Relaxed structures from a DFT study of Ru substituting for Sc at the Σ5 (310)[001] symmetric tilt grain boundary in L12 Al3Sc

They can include metastable forms and reference structures, such as a clean host or a free molecule. Learned potentials proposed many of the starting structures, and made any amorphous part.

A slab (Al132RuSc43), relaxed in r2SCAN with the first 24 atoms held:
176
Lattice="8.1732 0 0 4.0866 12.923 0 0 0 42.1" pbc="T T F"
Al 3.065 2.261 19.645
Al 7.152 2.261 19.645
Al 3.065 8.894 19.55
Al 7.152 8.894 19.55
Sc 5.108 10.706 20.662
Sc 9.195 10.706 20.662
Al 7.152 12.741 20.888
Al 11.238 12.741 20.888
Sc 5.108 3.992 20.997
Sc 9.195 3.992 20.997
Al 3.065 6.126 21.046
Al 7.152 6.126 21.046
Al 3.065 8.679 22.084
Al 7.152 8.679 22.084
Al 3.065 2.187 22.296
Al 7.152 2.187 22.296
Al 5.108 6.667 22.637
Al 9.195 6.667 22.637
Al 1.022 0.276 22.675
Al 5.108 0.276 22.675
Al 3.065 4.716 23.289
Al 7.152 4.716 23.289
Sc 7.152 11.261 23.374
Sc 11.238 11.261 23.374
Al 5.108 6.75 6.494
Al 9.195 6.75 6.494
Sc 3.064 8.952 6.646
Sc 7.151 8.952 6.646
Al 5.105 4.301 7.476
Al 9.191 4.301 7.476
Al 5.11 10.807 7.56
Al 9.197 10.807 7.56
Al 7.152 12.478 8.048
Al 11.239 12.478 8.048
Al 3.066 6.317 8.169
Al 7.153 6.317 8.169
Sc 1.024 1.639 8.607
Sc 5.111 1.639 8.607
Al 5.105 8.257 8.774
Al 9.192 8.257 8.774
Al 3.063 3.64 9.277
Al 7.15 3.64 9.277
Al 7.153 10.037 9.412
Al 11.239 10.037 9.412
Al 5.109 11.981 10.046
Al 9.196 11.981 10.046
Sc 5.109 5.612 10.134
Sc 9.195 5.612 10.134
Al 3.066 1.012 10.6
Al 7.152 1.012 10.6
Al 3.066 7.52 10.752
Al 7.153 7.52 10.752
Al 1.024 2.969 11.285
Al 5.111 2.969 11.285
Sc 5.109 9.42 11.467
Sc 9.196 9.42 11.467
Al 3.066 4.886 12.008
Al 7.153 4.885 12.008
Al 7.153 11.374 11.991
Al 11.239 11.374 11.991
Sc 1.023 0.383 12.595
Sc 5.11 0.383 12.596
Al 5.11 6.838 12.707
Al 9.196 6.838 12.707
Al 3.066 2.325 13.254
Al 7.153 2.325 13.254
Al 3.065 8.787 13.364
Al 7.151 8.787 13.364
Sc 5.109 4.253 13.965
Sc 9.196 4.253 13.965
Al 5.11 10.739 13.974
Al 9.197 10.739 13.974
Al 3.066 6.197 14.622
Al 7.153 6.197 14.622
Al 7.153 12.671 14.57
Al 11.24 12.671 14.571
Al 1.022 1.68 15.208
Al 5.109 1.68 15.208
Sc 5.109 8.145 15.291
Sc 9.196 8.146 15.291
Al 3.066 3.627 15.897
Al 7.152 3.628 15.897
Al 7.152 10.089 15.929
Al 11.239 10.09 15.929
Sc 5.109 12.041 16.53
Sc 9.196 12.041 16.53
Al 5.109 5.564 16.608
Al 9.195 5.565 16.607
Al 3.065 1.032 17.149
Al 7.152 1.031 17.149
Al 3.065 7.459 17.228
Al 7.152 7.459 17.228
Sc 1.022 2.965 17.763
Sc 5.109 2.965 17.763
Al 5.109 9.494 17.877
Al 9.196 9.494 17.877
Al 7.153 11.413 18.507
Al 11.24 11.413 18.507
Al 3.066 4.864 18.621
Al 7.153 4.865 18.621
Al 1.021 0.452 19.176
Al 5.109 0.453 19.176
Sc 5.108 6.909 19.227
Sc 9.195 6.909 19.226
Al 1.022 2.923 23.927
Al 5.106 2.922 23.927
Al 5.11 9.309 23.867
Al 9.195 9.309 23.867
Sc 3.065 7.359 24.648
Sc 7.151 7.355 24.645
Al 3.064 0.911 24.688
Al 7.151 0.915 24.684
Al 5.107 5.433 25.286
Al 9.195 5.433 25.287
Al 5.111 11.899 25.285
Al 9.193 11.9 25.285
Sc 7.15 3.516 25.95
Al 7.151 9.944 25.923
Al 11.239 9.948 25.924
Sc 3.063 3.52 25.955
Al 1.023 1.561 26.58
Al 5.104 1.561 26.58
Al 5.11 8.017 26.583
Al 9.193 8.016 26.583
Al 7.152 6.085 27.249
Sc 7.152 12.527 27.24
Sc 11.238 12.542 27.212
Al 3.063 6.085 27.252
Al 5.106 4.159 27.898
Al 9.195 4.16 27.897
Al 5.101 10.591 27.883
Al 9.202 10.591 27.883
Al 3.064 2.212 28.531
Al 7.151 2.217 28.521
Sc 3.066 8.658 28.53
Sc 7.151 8.654 28.536
Al 1.024 0.262 29.164
Al 5.107 0.261 29.164
Al 5.102 6.742 29.198
Al 9.199 6.743 29.197
Al 7.152 11.227 29.833
Sc 3.065 4.798 29.861
Sc 7.151 4.812 29.862
Al 11.238 11.22 29.872
Al 1.03 2.864 30.48
Al 5.102 2.863 30.48
Al 5.059 9.32 30.539
Al 9.244 9.319 30.537
Sc 3.065 0.926 31.079
Sc 7.153 0.94 31.057
Al 3.066 7.448 31.227
Al 7.151 7.387 31.197
Al 5.117 11.874 31.71
Al 9.19 11.873 31.709
Al 5.104 5.436 31.842
Al 9.199 5.435 31.842
Sc 7.152 9.942 32.44
Al 3.066 3.486 32.462
Al 7.153 3.487 32.455
Al 5.053 8.042 33.04
Al 9.251 8.042 33.039
Al 1.044 1.53 33.054
Al 5.087 1.531 33.054
Al 11.239 12.546 33.42
Sc 3.065 6.044 33.813
Sc 7.151 6.059 33.781
Al 7.152 12.442 33.77
Al 4.861 10.559 34.245
Al 9.443 10.56 34.244
Al 5.112 4.061 34.301
Al 9.193 4.061 34.302
Sc 3.065 2.101 35.011
Sc 7.153 2.09 35.015
Ru 11.239 11.657 35.55
Al 1.039 0.086 35.584
Al 5.091 0.086 35.583

A slab (Al132RuSc43), relaxed in r2SCAN with the first 24 atoms held:
176
Lattice="8.1732 0 0 4.0866 12.923 0 0 0 42.1" pbc="T T F"
Al 3.065 2.261 19.645
Al 7.152 2.261 19.645
Al 3.065 8.894 19.55
Al 7.152 8.894 19.55
Sc 5.108 10.706 20.662
Sc 9.195 10.706 20.662
Al 7.152 12.741 20.888
Al 11.238 12.741 20.888
Sc 5.108 3.992 20.997
Sc 9.195 3.992 20.997
Al 3.065 6.126 21.046
Al 7.152 6.126 21.046
Al 3.065 8.679 22.084
Al 7.152 8.679 22.084
Al 3.065 2.187 22.296
Al 7.152 2.187 22.296
Al 5.108 6.667 22.637
Al 9.195 6.667 22.637
Al 1.022 0.276 22.675
Al 5.108 0.276 22.675
Al 3.065 4.716 23.289
Al 7.152 4.716 23.289
Sc 7.152 11.261 23.374
Sc 11.238 11.261 23.374
Al 5.106 6.7 6.521
Al 9.196 6.515 6.57
Sc 2.986 8.843 6.663
Sc 7.23 8.839 6.662
Al 5.104 4.239 7.495
Al 9.195 10.983 7.528
Al 9.196 3.987 7.58
Al 5.111 10.694 7.602
Al 6.936 12.704 8.015
Al 11.455 12.702 8.015
Al 3.081 6.209 8.194
Al 7.135 6.21 8.194
Sc 5.108 1.599 8.561
Al 5.107 8.225 8.783
Al 9.195 8.19 8.771
Ru 1.019 1.886 9.241
Al 3.058 3.562 9.345
Al 7.155 3.563 9.342
Al 7.172 10.088 9.351
Al 11.219 10.089 9.351
Al 9.194 12.027 10.019
Al 5.108 12.107 9.988
Sc 9.195 5.57 10.149
Sc 5.107 5.59 10.159
Al 3.043 1.034 10.599
Al 7.173 1.036 10.603
Al 3.061 7.523 10.727
Al 7.156 7.524 10.727
Al 5.107 2.948 11.282
Al 1.021 2.994 11.417
Sc 5.109 9.447 11.425
Sc 9.195 9.447 11.425
Al 3.068 4.9 12.03
Al 7.148 4.901 12.031
Al 7.147 11.398 11.955
Al 11.242 11.398 11.953
Sc 1.021 0.386 12.634
Sc 5.107 0.384 12.597
Al 5.108 6.854 12.697
Al 9.196 6.855 12.702
Al 3.071 2.325 13.282
Al 7.144 2.325 13.283
Al 3.064 8.8 13.34
Al 7.15 8.799 13.34
Sc 5.107 4.262 13.969
Sc 9.196 4.268 13.986
Al 5.109 10.742 13.956
Al 9.197 10.742 13.959
Al 3.065 6.21 14.621
Al 7.152 6.21 14.62
Al 7.152 12.67 14.575
Al 11.237 12.669 14.575
Al 1.021 1.68 15.226
Al 5.108 1.679 15.213
Sc 5.109 8.152 15.281
Sc 9.196 8.151 15.285
Al 3.066 3.633 15.904
Al 7.15 3.633 15.904
Al 7.153 10.092 15.918
Al 11.238 10.092 15.918
Sc 5.108 12.037 16.527
Sc 9.195 12.041 16.528
Al 5.108 5.572 16.608
Al 9.195 5.574 16.612
Al 3.063 1.031 17.152
Al 7.152 1.031 17.152
Al 3.065 7.465 17.225
Al 7.151 7.465 17.225
Sc 1.022 2.969 17.768
Sc 5.109 2.968 17.766
Al 5.108 9.496 17.874
Al 9.195 9.496 17.874
Al 7.152 11.412 18.506
Al 11.239 11.413 18.506
Al 3.066 4.868 18.623
Al 7.152 4.868 18.623
Al 1.022 0.452 19.177
Al 5.109 0.453 19.176
Sc 5.109 6.911 19.225
Sc 9.195 6.913 19.226
Al 1.021 2.923 23.929
Al 5.107 2.923 23.929
Al 5.109 9.308 23.863
Al 9.196 9.308 23.864
Sc 3.065 7.354 24.644
Sc 7.151 7.354 24.644
Al 3.064 0.916 24.686
Al 7.151 0.916 24.686
Al 5.108 5.43 25.287
Al 9.194 5.43 25.287
Al 5.109 11.904 25.281
Al 9.196 11.904 25.281
Al 7.152 9.946 25.919
Al 11.239 9.946 25.919
Sc 3.063 3.516 25.958
Sc 7.15 3.516 25.958
Al 1.021 1.565 26.586
Al 5.107 1.565 26.586
Al 5.109 8.013 26.575
Al 9.195 8.013 26.575
Al 3.064 6.08 27.248
Al 7.15 6.08 27.248
Sc 7.152 12.541 27.221
Sc 11.239 12.542 27.221
Al 5.107 4.146 27.903
Al 9.194 4.146 27.903
Al 5.108 10.598 27.869
Al 9.195 10.598 27.869
Al 3.064 2.208 28.544
Al 7.15 2.208 28.544
Sc 3.065 8.655 28.532
Sc 7.151 8.655 28.532
Al 1.022 0.277 29.169
Al 5.109 0.277 29.169
Al 5.108 6.728 29.18
Al 9.194 6.728 29.18
Al 7.152 11.251 29.812
Al 11.239 11.251 29.812
Sc 3.064 4.792 29.866
Sc 7.151 4.791 29.866
Al 1.022 2.85 30.498
Al 5.109 2.85 30.498
Al 5.108 9.302 30.469
Al 9.195 9.302 30.469
Sc 3.065 0.908 31.114
Sc 7.152 0.908 31.114
Al 3.065 7.377 31.181
Al 7.151 7.377 31.181
Al 5.109 11.907 31.743
Al 9.195 11.907 31.743
Al 5.109 5.422 31.833
Al 9.195 5.422 31.834
Sc 7.152 9.974 32.369
Sc 11.239 9.974 32.369
Al 3.064 3.472 32.478
Al 7.151 3.472 32.478
Al 1.022 1.521 33.117
Al 5.108 1.521 33.117
Al 5.107 8.035 33.09
Al 9.194 8.034 33.089
Sc 3.064 6.076 33.778
Sc 7.151 6.076 33.778
Al 7.152 12.477 33.857
Al 11.238 12.477 33.856
Al 5.108 4.103 34.296
Al 9.195 4.103 34.296
Al 5.11 10.725 34.255
Al 9.197 10.726 34.255
Sc 3.064 2.188 35.084
Sc 7.151 2.188 35.084
Al 1.02 0.213 35.593
Al 5.106 0.213 35.593
